Relaxed point defects in HgGa4Sb4Te (R3m)

Each is one defect in a periodic cell, named by the atoms that it adds and removes. Nearby atoms may have rearranged, and its site needn't be the most stable one. Unless it was free, the lattice is the bulk crystal's, which may come from another functional.

One Ga vacancy (Ga27Hg7Sb28Te7, charge -2, atomic moments summing to 0.6 μB), relaxed in r2SCAN:
69
Lattice="-8.7513 -7.5789 0 2.1878 -11.3683 0 0 -2.5263 18.0987" pbc="T T T"
Hg -4.383 -15.167 -0.001
Hg -6.562 -11.365 0
Hg -4.36 -7.572 0.002
Hg 0.02 -7.59 0.008
Hg -2.178 -3.795 -0.001
Sb -6.579 -18.94 2.73
Sb -4.386 -15.154 2.736
Sb -6.573 -11.357 2.734
Sb -2.2 -11.36 2.732
Sb -4.391 -7.572 2.736
Sb -0.008 -7.572 2.742
Sb -2.197 -3.778 2.735
Ga -6.56 -16.431 3.627
Ga -4.374 -12.642 3.61
Ga -0.003 -12.636 3.619
Ga -6.568 -8.846 3.615
Ga -2.188 -8.847 3.612
Ga -4.372 -5.061 3.613
Ga 0.003 -5.056 3.609
Sb -6.577 -16.446 6.291
Sb -4.388 -12.621 6.277
Sb -0.001 -12.612 6.281
Sb -6.601 -8.822 6.274
Sb -2.199 -8.84 6.273
Sb -4.391 -5.047 6.278
Sb 0 -5.041 6.271
Ga -6.562 -13.922 7.148
Ga -2.181 -6.316 7.143
Ga -4.365 -17.692 7.241
Ga -2.178 -13.897 7.152
Ga -4.399 -10.091 7.15
Ga -0.024 -10.107 7.246
Ga -0.005 -2.54 7.223
Sb -6.577 -13.906 9.807
Sb -2.199 -13.891 9.812
Sb -4.398 -10.076 9.811
Sb -2.158 -6.293 9.8
Sb -4.588 -17.826 9.881
Sb 0.212 -10.267 9.877
Sb 0.006 -2.267 9.853
Ga -4.378 -15.252 10.616
Ga -6.645 -11.328 10.599
Ga -2.137 -11.302 10.58
Ga -0.009 -7.698 10.595
Ga -4.432 -7.499 10.595
Ga -2.102 -3.73 10.61
Sb -6.549 -18.939 12.963
Sb -4.4 -15.171 13.296
Sb -2.161 -11.383 13.271
Sb -6.562 -11.337 13.284
Sb -4.385 -7.588 13.282
Sb 0.036 -7.599 13.28
Sb -2.175 -3.761 13.292
Ga -6.549 -16.565 14.126
Ga -2.172 -16.429 14.119
Ga -4.366 -12.635 14.117
Ga 0.128 -12.573 14.105
Ga -2.167 -8.856 14.11
Ga -6.657 -8.779 14.11
Ga 0.018 -5.069 14.115
Te -6.564 -16.409 16.788
Te -2.186 -16.419 16.78
Te -4.376 -12.626 16.776
Te -0.002 -12.624 16.772
Te -6.55 -8.84 16.777
Te -2.175 -8.842 16.774
Te 0.001 -5.039 16.777
Hg -6.557 -21.449 18.093
Hg -2.175 -13.893 18.093

One interstitial Te atom (Ga28Hg7Sb28Te8, charge -2), loosely relaxed in r2SCAN:
71
Lattice="-8.7513 -7.5789 0 2.1878 -11.3683 0 0 -2.5263 18.0987" pbc="T T T"
Hg -2.802 -8.325 0.911
Te -5.665 -7.653 1.626
Sb -6.667 -11.48 2.645
Sb -2.163 -3.753 2.642
Sb -4.262 -15.222 2.736
Sb -2.371 -11.397 2.656
Sb 1.814 -11.34 2.666
Sb 0.187 -7.566 2.658
Ga -7.054 -9.005 3.426
Ga -1.985 -8.855 3.462
Ga -6.452 -16.453 3.567
Ga -4.468 -12.693 3.568
Ga -0.26 -12.653 3.569
Ga -0.044 -5.102 3.559
Ga -4.209 -4.905 3.747
Sb -4.218 -7.513 3.96
Sb -6.613 -8.789 6.095
Sb -6.568 -16.391 6.233
Sb -4.425 -12.588 6.237
Sb -0.062 -12.597 6.239
Sb -2.108 -8.845 6.248
Sb -0.041 -5.004 6.224
Sb -4.358 -4.871 6.394
Ga -4.351 -17.647 7.05
Ga -4.383 -10.044 7.021
Ga -6.597 -13.868 7.079
Ga -2.183 -6.308 7.127
Ga -0.018 -2.472 7.082
Ga -2.222 -13.764 7.238
Ga 0.046 -10.106 7.158
Sb -4.411 -17.65 9.723
Sb -6.593 -13.834 9.739
Sb -4.431 -10.04 9.706
Sb -0.065 -2.475 9.748
Sb -0.014 -10.06 9.801
Sb -2.212 -6.27 9.787
Sb -2.233 -13.794 9.863
Ga -6.577 -18.921 10.645
Ga -4.411 -15.137 10.607
Ga -6.603 -11.315 10.601
Ga -4.408 -7.541 10.617
Ga 0.003 -7.534 10.642
Ga -2.231 -11.273 10.673
Ga -2.217 -3.751 10.662
Sb -6.6 -11.325 13.25
Sb -6.621 -18.928 13.29
Sb -4.415 -15.161 13.252
Sb -0.035 -15.131 13.315
Sb -2.252 -11.296 13.307
Sb -4.429 -7.563 13.266
Sb -0.002 -7.53 13.293
Ga -6.575 -16.419 14.135
Ga -2.22 -16.429 14.124
Ga -4.424 -12.659 14.103
Ga -0.063 -12.605 14.143
Ga -6.626 -8.812 14.147
Ga -2.192 -8.763 14.145
Ga -0.005 -5.021 14.165
Te -4.501 -12.365 16.67
Te -6.492 -8.992 16.739
Te -2.402 -8.857 16.728
Te -6.446 -16.401 16.752
Te -2.276 -16.384 16.751
Te -0.135 -12.512 16.763
Te -0.07 -5.019 16.796
Hg -6.502 -13.834 17.994
Hg -2.442 -13.831 17.965
Hg 2.071 -13.749 18.002
Hg -0.002 -9.834 17.98
Hg -2.265 -6.365 17.987
Hg -4.337 -17.923 18.09

One interstitial Te atom (Ga28Hg7Sb28Te8, charge -1, atomic moments summing to 0.6 μB), loosely relaxed in r2SCAN:
71
Lattice="-8.7513 -7.5789 0 2.1878 -11.3683 0 0 -2.5263 18.0987" pbc="T T T"
Hg -2.879 -8.296 0.959
Te -5.646 -7.683 1.545
Sb -6.674 -11.513 2.631
Sb 1.874 -11.339 2.648
Sb 0.159 -7.582 2.648
Sb -4.275 -15.201 2.712
Sb -2.349 -11.377 2.652
Sb -2.176 -3.738 2.666
Ga -7.006 -9.04 3.422
Ga -6.447 -16.45 3.557
Ga -4.458 -12.674 3.568
Ga -0.216 -12.629 3.573
Ga -1.941 -8.89 3.574
Ga -0.065 -5.114 3.559
Ga -4.238 -4.89 3.744
Sb -4.192 -7.503 3.928
Sb -6.602 -8.784 6.094
Sb -6.559 -16.379 6.223
Sb -4.418 -12.587 6.234
Sb -0.056 -12.584 6.241
Sb -0.031 -5.009 6.222
Sb -2.101 -8.842 6.293
Sb -4.359 -4.875 6.389
Ga -4.386 -10.049 7.027
Ga -4.351 -17.643 7.056
Ga -6.59 -13.867 7.09
Ga -2.178 -6.29 7.132
Ga -0.016 -2.474 7.067
Ga -2.218 -13.765 7.232
Ga 0.072 -10.099 7.165
Sb -4.412 -17.653 9.726
Sb -4.431 -10.04 9.711
Sb -0.051 -2.479 9.736
Sb -6.601 -13.847 9.751
Sb -0.013 -10.059 9.804
Sb -2.213 -6.273 9.789
Sb -2.235 -13.801 9.858
Ga -6.577 -18.927 10.636
Ga -4.414 -15.142 10.609
Ga -6.598 -11.327 10.597
Ga -4.405 -7.542 10.624
Ga -2.211 -3.75 10.645
Ga -2.231 -11.277 10.657
Ga -0.009 -7.542 10.664
Sb -6.604 -11.334 13.247
Sb -6.622 -18.928 13.281
Sb -4.422 -15.174 13.258
Sb -0.032 -15.131 13.304
Sb -2.256 -11.314 13.296
Sb -4.424 -7.556 13.281
Sb -0.029 -7.547 13.325
Ga -6.59 -16.425 14.141
Ga -2.215 -16.415 14.133
Ga -4.424 -12.67 14.086
Ga -0.06 -12.608 14.124
Ga -6.627 -8.816 14.118
Ga -2.217 -8.807 14.173
Ga -0.012 -5.026 14.162
Te -4.505 -12.369 16.658
Te -6.486 -8.967 16.709
Te -6.5 -16.416 16.768
Te -2.278 -16.357 16.767
Te -0.118 -12.518 16.752
Te -2.457 -8.832 16.786
Te -0.061 -5.014 16.797
Hg -6.498 -13.847 17.982
Hg -2.421 -13.789 17.957
Hg 2.104 -13.742 17.977
Hg -0.068 -9.873 17.97
Hg -2.259 -6.311 18.019
Hg -4.361 -17.899 18.062

One interstitial Sb atom (Ga28Hg7Sb29Te7, charge +1), loosely relaxed in r2SCAN:
71
Lattice="-8.7513 -7.5789 0 2.1878 -11.3683 0 0 -2.5263 18.0987" pbc="T T T"
Hg -6.412 -11.516 0.014
Hg -1.819 -3.864 0.021
Hg 1.919 -11.345 0.069
Hg -0.178 -7.777 0.083
Hg -4.437 -15.04 0.777
Sb -6.558 -11.388 2.734
Sb -2.205 -11.381 2.721
Sb -4.399 -7.564 2.697
Sb -2.183 -3.773 2.723
Sb -6.573 -18.938 2.761
Sb -0.016 -7.572 2.774
Sb -4.393 -15.138 3.379
Ga -0.002 -12.636 3.594
Ga -6.546 -8.862 3.556
Ga -2.208 -8.858 3.56
Ga 0 -5.047 3.599
Ga -6.651 -16.483 3.725
Ga -4.289 -5.104 3.66
Ga -4.365 -12.525 3.75
Sb -0.017 -12.624 6.244
Sb -6.564 -8.823 6.217
Sb -2.208 -8.832 6.226
Sb 0.009 -5.043 6.246
Sb -6.629 -16.456 6.347
Sb -4.336 -5.055 6.298
Sb -4.381 -12.555 6.368
Ga -4.359 -17.688 7.096
Ga -6.556 -13.911 7.096
Ga -2.179 -13.894 7.113
Ga -2.154 -6.33 7.103
Ga 0.016 -2.515 7.058
Ga -0.059 -10.131 7.15
Ga -4.374 -10.047 7.159
Sb -6.569 -13.912 9.735
Sb -2.197 -6.298 9.733
Sb 0.028 -2.506 9.7
Sb -4.369 -17.677 9.752
Sb -2.179 -13.882 9.763
Sb -4.377 -10.073 9.791
Sb -0.036 -10.104 9.785
Ga -6.551 -11.402 10.542
Ga -2.133 -3.773 10.54
Ga -6.561 -18.948 10.568
Ga -4.357 -15.163 10.6
Ga -2.197 -11.377 10.633
Ga -4.357 -7.568 10.627
Ga -0.026 -7.566 10.562
Sb -6.552 -18.912 13.22
Sb -6.546 -11.433 13.182
Sb -0.076 -7.522 13.195
Sb -2.084 -3.716 13.18
Sb -4.349 -15.143 13.259
Sb -2.191 -11.353 13.288
Sb -4.358 -7.544 13.276
Ga -6.628 -16.353 13.942
Ga -6.545 -8.924 13.937
Ga -2.05 -16.343 13.985
Ga -4.349 -12.65 14.119
Ga 0.035 -12.597 14.079
Ga -2.182 -8.845 14.128
Ga 0.029 -5.044 14.127
Sb -4.397 -17.646 16.279
Te -7.055 -16.326 16.548
Te -1.751 -16.393 16.595
Te -6.706 -9.135 16.572
Te -0.128 -12.679 16.721
Te -4.369 -12.635 16.764
Te -2.236 -8.847 16.779
Te 0.19 -4.967 16.77
Hg -2.312 -14.04 18.096
Hg -4.424 -10.042 18.074

One interstitial Sb atom (Ga28Hg7Sb29Te7, charge +3), loosely relaxed in r2SCAN:
71
Lattice="-8.7513 -7.5789 0 2.1878 -11.3683 0 0 -2.5263 18.0987" pbc="T T T"
Hg -4.958 -14.851 0.112
Hg -6.598 -11.475 0.072
Hg -2.164 -11.316 0.197
Hg 2.034 -11.287 0.188
Hg -4.303 -8.305 0.213
Hg -0.081 -7.955 0.201
Hg -1.577 -3.372 0.167
Sb -4.425 -15.111 2.792
Sb -6.567 -11.352 2.777
Sb -4.365 -7.595 2.839
Sb -2.168 -3.73 2.806
Sb -6.556 -18.904 2.871
Sb -2.194 -11.363 2.885
Sb -0.025 -7.56 2.861
Ga -4.38 -5.025 3.565
Ga 0.019 -5.03 3.643
Ga -6.573 -16.396 3.691
Ga -4.393 -12.616 3.676
Ga 0.026 -12.608 3.7
Ga -6.56 -8.861 3.653
Ga -2.166 -8.852 3.715
Sb -4.381 -5.034 6.24
Sb -6.566 -16.403 6.323
Sb -4.393 -12.624 6.314
Sb -0.006 -12.615 6.332
Sb -6.57 -8.837 6.296
Sb -2.194 -8.836 6.339
Sb -0.002 -5.043 6.289
Ga -4.358 -17.686 7.11
Ga -2.189 -13.899 7.132
Ga -4.376 -10.111 7.137
Ga -2.185 -6.305 7.108
Ga 0.006 -2.532 7.137
Ga -6.563 -13.894 7.156
Ga 0.014 -10.105 7.159
Sb -4.371 -17.672 9.765
Sb -6.568 -13.875 9.802
Sb -2.197 -13.881 9.786
Sb -4.37 -10.092 9.78
Sb 0.01 -10.085 9.802
Sb -2.192 -6.285 9.759
Sb 0 -2.517 9.786
Ga -6.538 -18.952 10.61
Ga -4.368 -15.168 10.609
Ga -6.544 -11.354 10.609
Ga -2.168 -11.359 10.611
Ga -4.356 -7.575 10.574
Ga -0.004 -7.566 10.603
Ga -2.186 -3.785 10.61
Sb -4.358 -7.581 13.239
Sb -6.542 -18.94 13.278
Sb -4.363 -15.164 13.276
Sb -6.555 -11.351 13.266
Sb -2.165 -11.336 13.28
Sb -0.004 -7.572 13.261
Sb -2.199 -3.788 13.274
Ga -4.341 -12.632 14.009
Ga 0.012 -5.058 14.033
Ga -2.174 -16.466 14.075
Ga -6.555 -16.423 14.07
Ga 0.025 -12.638 14.057
Ga -6.518 -8.832 14.068
Ga -2.179 -8.824 14.111
Te -6.989 -16.41 16.7
Te -4.356 -12.956 16.658
Te -0.057 -12.753 16.727
Te 0.294 -4.795 16.667
Te -2.23 -16.459 16.778
Te -6.552 -8.835 16.761
Te -2.076 -8.725 16.798
Sb -4.372 -7.61 18.023

One interstitial Sb atom (Ga28Hg7Sb29Te7, charge -1), loosely relaxed in r2SCAN:
71
Lattice="-8.7513 -7.5789 0 2.1878 -11.3683 0 0 -2.5263 18.0987" pbc="T T T"
Hg -2.191 -11.398 0.007
Hg -4.454 -7.562 0.058
Hg 0.09 -7.404 0.05
Hg -2.304 -3.943 0.144
Hg -4.368 -15.185 0.191
Sb -0.406 -1.324 1.97
Sb -5.363 -18.095 2.345
Sb -2.186 -11.216 2.734
Sb -6.684 -11.116 2.721
Sb -4.081 -7.617 2.769
Sb 0.213 -7.467 2.771
Sb -4.216 -14.832 2.904
Sb -2.343 -3.919 2.874
Ga -0.217 -12.716 3.566
Ga -4.42 -12.296 3.604
Ga -1.885 -8.75 3.609
Ga -0.004 -4.962 3.596
Ga -6.343 -16.178 3.728
Ga -6.333 -8.635 3.688
Ga -4.457 -5.164 3.658
Sb 0.028 -12.58 6.207
Sb -6.525 -16.347 6.34
Sb -4.343 -12.542 6.269
Sb -6.527 -8.77 6.316
Sb -2.133 -8.782 6.262
Sb -4.365 -5.021 6.302
Sb 0.036 -4.998 6.27
Ga -2.147 -13.846 7.099
Ga 0.04 -10.086 7.107
Ga -4.326 -10.046 7.139
Ga -2.142 -6.275 7.142
Ga 0.03 -2.484 7.111
Ga -4.339 -17.639 7.202
Ga -6.509 -13.824 7.162
Sb -4.355 -17.649 9.844
Sb -2.178 -13.868 9.764
Sb -6.535 -13.843 9.815
Sb -4.349 -10.053 9.787
Sb 0.029 -10.118 9.756
Sb -2.169 -6.288 9.8
Sb 0.013 -2.49 9.779
Ga -2.17 -11.352 10.623
Ga 0.038 -7.607 10.583
Ga -2.17 -3.764 10.645
Ga -6.527 -18.94 10.68
Ga -4.339 -15.133 10.68
Ga -6.527 -11.323 10.659
Ga -4.341 -7.56 10.7
Sb 0.029 -7.625 13.217
Sb -6.527 -18.946 13.335
Sb -4.348 -15.151 13.335
Sb -6.545 -11.325 13.312
Sb -2.206 -11.344 13.264
Sb -2.175 -3.772 13.297
Sb -4.365 -7.568 13.363
Ga 0.037 -5.114 13.988
Ga -0.006 -12.603 14.084
Ga -6.533 -16.429 14.175
Ga -2.14 -16.42 14.2
Ga -4.368 -12.634 14.151
Ga -2.151 -8.841 14.157
Ga -6.531 -8.843 14.29
Te -0.091 -5.426 16.55
Te -0.173 -12.431 16.683
Te -6.462 -16.373 16.811
Te -2.19 -16.448 16.832
Te -4.371 -12.589 16.778
Te -2.223 -8.914 16.789
Te -6.737 -8.899 16.922
Hg 1.695 -14.21 17.52
Hg -6.549 -13.789 18.093

One interstitial Sb atom (Ga28Hg7Sb29Te7, charge -3), loosely relaxed in r2SCAN:
71
Lattice="-8.7513 -7.5789 0 2.1878 -11.3683 0 0 -2.5263 18.0987" pbc="T T T"
Sb -3.315 -15.546 1.387
Hg -6.021 -14.352 1.5
Sb -6.437 -11.359 2.556
Sb -4.286 -7.806 2.635
Sb -6.51 -18.877 2.661
Sb -2.119 -11.57 2.695
Sb -0.193 -7.668 2.681
Sb -1.875 -3.813 2.655
Ga -4.016 -5.251 3.307
Ga 0.152 -12.684 3.525
Ga -6.537 -8.838 3.511
Ga 0.232 -5.135 3.493
Ga -2.241 -9.104 3.605
Ga -6.764 -16.424 3.658
Ga -4.36 -12.561 3.699
Sb -4.429 -15.193 3.958
Sb -4.324 -5.081 6.055
Sb 0.054 -12.664 6.198
Sb -6.526 -8.85 6.195
Sb 0.084 -5.095 6.174
Sb -6.66 -16.5 6.343
Sb -2.176 -8.886 6.257
Sb -4.335 -12.524 6.364
Ga -4.339 -17.69 7.025
Ga -2.136 -13.937 7.028
Ga -2.141 -6.316 7.041
Ga -6.498 -13.932 7.101
Ga 0.067 -2.578 7.05
Ga -0.049 -10.197 7.195
Ga -4.349 -10.045 7.22
Sb -4.336 -17.69 9.705
Sb -2.153 -13.92 9.709
Sb -2.145 -6.325 9.709
Sb 0.047 -2.546 9.711
Sb -6.541 -13.918 9.754
Sb -4.359 -10.07 9.846
Sb -0.016 -10.147 9.822
Ga -6.513 -18.983 10.596
Ga -4.325 -15.182 10.591
Ga -6.526 -11.403 10.629
Ga 0.017 -7.598 10.615
Ga -2.133 -3.807 10.591
Ga -2.185 -11.419 10.66
Ga -4.328 -7.544 10.666
Sb -6.503 -18.986 13.242
Sb -4.327 -15.211 13.232
Sb -2.144 -3.808 13.241
Sb -6.519 -11.395 13.273
Sb -2.169 -11.407 13.308
Sb -4.365 -7.575 13.3
Sb 0.009 -7.598 13.252
Ga -6.552 -16.443 14.066
Ga -4.341 -12.713 14.111
Ga 0.065 -12.664 14.109
Ga -2.171 -8.863 14.134
Ga 0.051 -5.077 14.092
Ga -2.11 -16.419 14.179
Ga -6.523 -8.9 14.226
Te -6.439 -16.591 16.658
Te -4.311 -12.627 16.731
Te 0.095 -4.931 16.715
Te -2.354 -16.555 16.782
Te -0.007 -12.719 16.752
Te -2.142 -8.729 16.766
Te -6.472 -8.496 16.836
Hg -6.535 -14.028 17.851
Hg -0.008 -10.142 17.995
Hg -4.397 -10.047 17.982
Hg -8.543 -9.926 18.014
Hg -2.154 -6.071 18.024
Hg -2.192 -14.065 18.054

One interstitial Sb atom (Ga28Hg7Sb29Te7, charge +2, atomic moments summing to 0.5 μB), relaxed in r2SCAN:
71
Lattice="-8.7513 -7.5789 0 2.1878 -11.3683 0 0 -2.5263 18.0987" pbc="T T T"
Hg -4.84 -14.817 0.116
Hg -6.621 -11.499 0.078
Hg -2.19 -11.317 0.204
Hg 2.104 -11.235 0.185
Hg -4.324 -8.299 0.232
Hg -0.069 -7.99 0.197
Hg -1.653 -3.32 0.17
Sb -4.442 -15.105 2.808
Sb -6.573 -11.346 2.783
Sb -4.371 -7.576 2.842
Sb -2.166 -3.718 2.809
Sb -6.571 -18.899 2.876
Sb -2.206 -11.37 2.898
Sb -0.025 -7.563 2.857
Ga -4.388 -5.001 3.532
Ga -6.569 -8.848 3.649
Ga 0.008 -5.027 3.643
Ga -6.578 -16.395 3.706
Ga -4.405 -12.622 3.691
Ga 0.021 -12.606 3.707
Ga -2.174 -8.853 3.706
Sb -4.384 -5.035 6.213
Sb -6.571 -16.412 6.333
Sb -4.391 -12.623 6.321
Sb -0.009 -12.617 6.332
Sb -6.569 -8.838 6.292
Sb -2.199 -8.831 6.334
Sb -0.003 -5.046 6.287
Ga -4.353 -17.685 7.109
Ga -2.187 -13.907 7.132
Ga -4.375 -10.111 7.145
Ga -2.193 -6.3 7.107
Ga 0.005 -2.532 7.136
Ga -6.564 -13.896 7.157
Ga 0.004 -10.106 7.159
Sb -4.366 -17.677 9.766
Sb -6.56 -13.876 9.798
Sb -2.197 -13.883 9.784
Sb -4.371 -10.085 9.786
Sb 0.002 -10.084 9.794
Sb -2.195 -6.288 9.76
Sb -0.003 -2.513 9.783
Ga -6.545 -18.944 10.613
Ga -4.366 -15.172 10.622
Ga -6.547 -11.355 10.61
Ga -2.171 -11.362 10.62
Ga -4.354 -7.574 10.615
Ga 0.003 -7.561 10.604
Ga -2.184 -3.784 10.617
Sb -6.551 -18.935 13.274
Sb -4.367 -15.159 13.285
Sb -6.579 -11.36 13.259
Sb -2.175 -11.344 13.281
Sb -4.361 -7.593 13.279
Sb 0.001 -7.573 13.253
Sb -2.192 -3.783 13.277
Ga -4.361 -12.622 14.017
Ga -2.169 -16.46 14.079
Ga -6.555 -16.42 14.085
Ga 0.018 -12.635 14.072
Ga -6.544 -8.847 14.077
Ga -2.158 -8.839 14.124
Ga 0.003 -5.072 14.067
Te -6.95 -16.453 16.716
Te -4.393 -12.949 16.656
Te -0.064 -12.814 16.727
Te -6.645 -8.832 16.735
Te 0.295 -4.816 16.684
Te -2.168 -16.422 16.763
Te -1.915 -8.733 16.76
Sb -4.337 -7.641 17.82

One interstitial Sb atom (Ga28Hg7Sb29Te7, charge -2, atomic moments summing to 0.5 μB), loosely relaxed in r2SCAN:
71
Lattice="-8.7513 -7.5789 0 2.1878 -11.3683 0 0 -2.5263 18.0987" pbc="T T T"
Sb -3.389 -15.754 1.348
Hg -5.979 -14.344 1.451
Sb -6.436 -11.348 2.567
Sb -4.319 -7.712 2.622
Sb -6.515 -18.861 2.671
Sb -2.14 -11.495 2.688
Sb -0.164 -7.617 2.655
Sb -1.874 -3.748 2.658
Ga -3.981 -5.166 3.396
Ga 0.123 -12.624 3.535
Ga -6.531 -8.831 3.525
Ga 0.212 -5.092 3.517
Ga -2.238 -9.002 3.573
Ga -6.764 -16.408 3.677
Ga -4.345 -12.559 3.705
Sb -4.4 -15.215 3.944
Sb -4.285 -5.105 6.122
Sb 0.053 -12.662 6.21
Sb -6.527 -8.856 6.211
Sb -2.168 -8.876 6.246
Sb 0.081 -5.093 6.197
Sb -6.647 -16.498 6.353
Sb -4.323 -12.554 6.366
Ga -4.33 -17.705 7.041
Ga -2.119 -13.953 7.05
Ga -6.501 -13.933 7.112
Ga -2.114 -6.337 7.081
Ga 0.063 -2.579 7.061
Ga -0.041 -10.195 7.182
Ga -4.339 -10.061 7.191
Sb -4.335 -17.69 9.717
Sb -2.142 -13.923 9.726
Sb -2.143 -6.331 9.734
Sb 0.04 -2.549 9.722
Sb -6.534 -13.92 9.763
Sb -4.352 -10.081 9.826
Sb -0.009 -10.141 9.812
Ga -6.516 -18.986 10.589
Ga -4.316 -15.183 10.606
Ga -6.524 -11.404 10.615
Ga 0.025 -7.603 10.62
Ga -2.133 -3.818 10.61
Ga -2.173 -11.42 10.656
Ga -4.327 -7.561 10.651
Sb -6.513 -18.979 13.236
Sb -4.328 -15.208 13.25
Sb -6.519 -11.417 13.257
Sb -2.157 -11.403 13.305
Sb -4.356 -7.58 13.295
Sb -0.001 -7.596 13.252
Sb -2.144 -3.811 13.262
Ga -6.561 -16.436 14.054
Ga -4.327 -12.703 14.114
Ga 0.064 -12.669 14.124
Ga -6.523 -8.918 14.132
Ga -2.164 -8.872 14.143
Ga 0.05 -5.083 14.102
Ga -2.115 -16.432 14.185
Te -6.437 -16.584 16.636
Te -4.319 -12.658 16.734
Te -6.506 -8.576 16.72
Te 0.085 -4.937 16.719
Te -2.361 -16.58 16.79
Te -0.012 -12.705 16.763
Te -2.179 -8.736 16.77
Hg -6.563 -14.029 17.867
Hg -4.429 -10.097 17.947
Hg -2.182 -14.073 18.042
Hg -0.011 -10.116 17.961
Hg -8.567 -9.939 18.025
Hg -2.142 -6.088 18.017

One interstitial Hg atom (Ga28Hg8Sb28Te7, charge +2), relaxed in r2SCAN:
71
Lattice="-8.7513 -7.5789 0 2.1878 -11.3683 0 0 -2.5263 18.0987" pbc="T T T"
Hg -2.499 -11.185 0.074
Hg -4.403 -7.566 0.068
Hg -8.465 -7.445 0.067
Hg -2.128 -4.123 0.056
Hg -4.657 -15.306 0.213
Hg -6.278 -11.571 0.208
Hg 0.081 -7.237 0.17
Sb -6.578 -18.93 2.764
Sb -2.214 -11.36 2.766
Sb -4.392 -7.569 2.767
Sb -0.011 -7.563 2.839
Sb -2.189 -3.789 2.756
Sb -4.39 -15.147 2.875
Sb -6.572 -11.362 2.868
Ga -0.005 -12.639 3.566
Ga -2.206 -8.852 3.619
Ga -6.567 -8.824 3.628
Ga -4.352 -5.068 3.624
Ga -6.564 -16.436 3.666
Ga -4.369 -12.622 3.68
Ga -0.01 -5.057 3.671
Sb -0.013 -12.621 6.231
Sb -6.58 -16.423 6.303
Sb -4.37 -12.626 6.316
Sb -6.578 -8.825 6.277
Sb -2.202 -8.823 6.271
Sb -4.374 -5.044 6.274
Sb -0.009 -5.029 6.307
Ga -4.364 -17.684 7.127
Ga -6.558 -13.901 7.122
Ga -2.163 -13.905 7.126
Ga -4.376 -10.099 7.119
Ga -0.014 -10.116 7.112
Ga -2.181 -6.314 7.137
Ga -0.009 -2.511 7.122
Sb -4.378 -17.681 9.778
Sb -6.565 -13.89 9.77
Sb -2.18 -13.892 9.779
Sb -4.382 -10.091 9.769
Sb -0.017 -10.104 9.763
Sb -2.188 -6.309 9.788
Sb -0.014 -2.509 9.776
Ga -6.566 -18.945 10.612
Ga -4.362 -15.166 10.602
Ga -6.562 -11.371 10.586
Ga -2.189 -11.378 10.604
Ga -4.363 -7.582 10.618
Ga 0.013 -7.593 10.607
Ga -2.176 -3.797 10.642
Sb -6.567 -11.374 13.243
Sb -6.581 -18.953 13.271
Sb -4.367 -15.167 13.26
Sb -2.191 -11.374 13.258
Sb -4.374 -7.579 13.274
Sb 0.008 -7.581 13.265
Sb -2.189 -3.793 13.321
Ga -6.562 -8.859 14.042
Ga -6.545 -16.437 14.061
Ga -2.19 -16.449 14.138
Ga -4.37 -12.655 14.05
Ga -0.005 -12.63 14.14
Ga -2.167 -8.859 14.061
Ga 0.032 -5.078 14.117
Te -6.521 -16.41 16.731
Te -4.515 -12.549 16.703
Te -2.182 -8.988 16.717
Te -6.481 -8.76 16.701
Te -2.376 -16.522 16.799
Te -0.055 -12.417 16.807
Te 0.214 -5.183 16.778
Hg 0.019 -15.17 17.032

One interstitial Ga atom (Ga29Hg7Sb28Te7, charge +3), relaxed in r2SCAN:
71
Lattice="-8.7513 -7.5789 0 2.1878 -11.3683 0 0 -2.5263 18.0987" pbc="T T T"
Hg -2.509 -11.221 0.096
Hg -4.368 -7.609 0.098
Hg -8.419 -7.393 0.124
Hg -2.106 -4.153 0.123
Hg -4.626 -15.275 0.222
Hg -6.351 -11.664 0.21
Hg 0.043 -7.318 0.207
Sb -6.579 -18.924 2.801
Sb -2.214 -11.354 2.789
Sb -4.389 -7.567 2.793
Sb -2.185 -3.78 2.802
Sb -4.374 -15.126 2.887
Sb -6.588 -11.362 2.871
Sb -0.006 -7.581 2.876
Ga -0.01 -12.627 3.596
Ga -2.21 -8.854 3.646
Ga -6.567 -8.824 3.634
Ga -4.352 -5.065 3.64
Ga -6.543 -16.432 3.681
Ga -4.375 -12.606 3.69
Ga -0.009 -5.066 3.682
Sb -6.573 -16.418 6.318
Sb -4.373 -12.62 6.327
Sb -0.013 -12.616 6.256
Sb -6.579 -8.826 6.284
Sb -2.205 -8.83 6.292
Sb -4.375 -5.041 6.289
Sb -0.007 -5.039 6.319
Ga -4.361 -17.685 7.133
Ga -6.556 -13.9 7.134
Ga -2.167 -13.902 7.134
Ga -4.382 -10.098 7.131
Ga -0.01 -10.109 7.125
Ga -2.183 -6.316 7.133
Ga -0.008 -2.518 7.118
Sb -4.38 -17.677 9.784
Sb -6.566 -13.885 9.782
Sb -2.193 -13.883 9.794
Sb -4.386 -10.088 9.78
Sb -0.017 -10.096 9.779
Sb -2.192 -6.325 9.787
Sb 0.002 -2.502 9.779
Ga -6.568 -18.937 10.608
Ga -4.37 -15.166 10.609
Ga -6.557 -11.372 10.599
Ga -2.193 -11.368 10.61
Ga -4.374 -7.582 10.62
Ga 0.016 -7.585 10.614
Ga -2.17 -3.804 10.553
Sb -6.562 -18.929 13.264
Sb -4.394 -15.132 13.27
Sb -6.551 -11.333 13.256
Sb -2.232 -11.349 13.266
Sb -4.376 -7.584 13.274
Sb -0.005 -7.585 13.276
Sb -2.19 -3.77 13.316
Ga -6.549 -16.426 14.071
Ga -2.231 -16.448 14.087
Ga -4.386 -12.638 14.103
Ga -0.016 -12.569 14.074
Ga -2.177 -8.85 14.089
Ga -6.565 -8.829 14.088
Ga 0.08 -5.082 14.096
Ga 0.035 -15.195 16.245
Te -6.565 -16.485 16.736
Te -4.582 -12.593 16.748
Te -2.165 -9.017 16.733
Te -6.417 -8.728 16.731
Te -2.172 -16.436 16.795
Te -0.039 -12.659 16.774
Te 0.074 -5.038 16.806
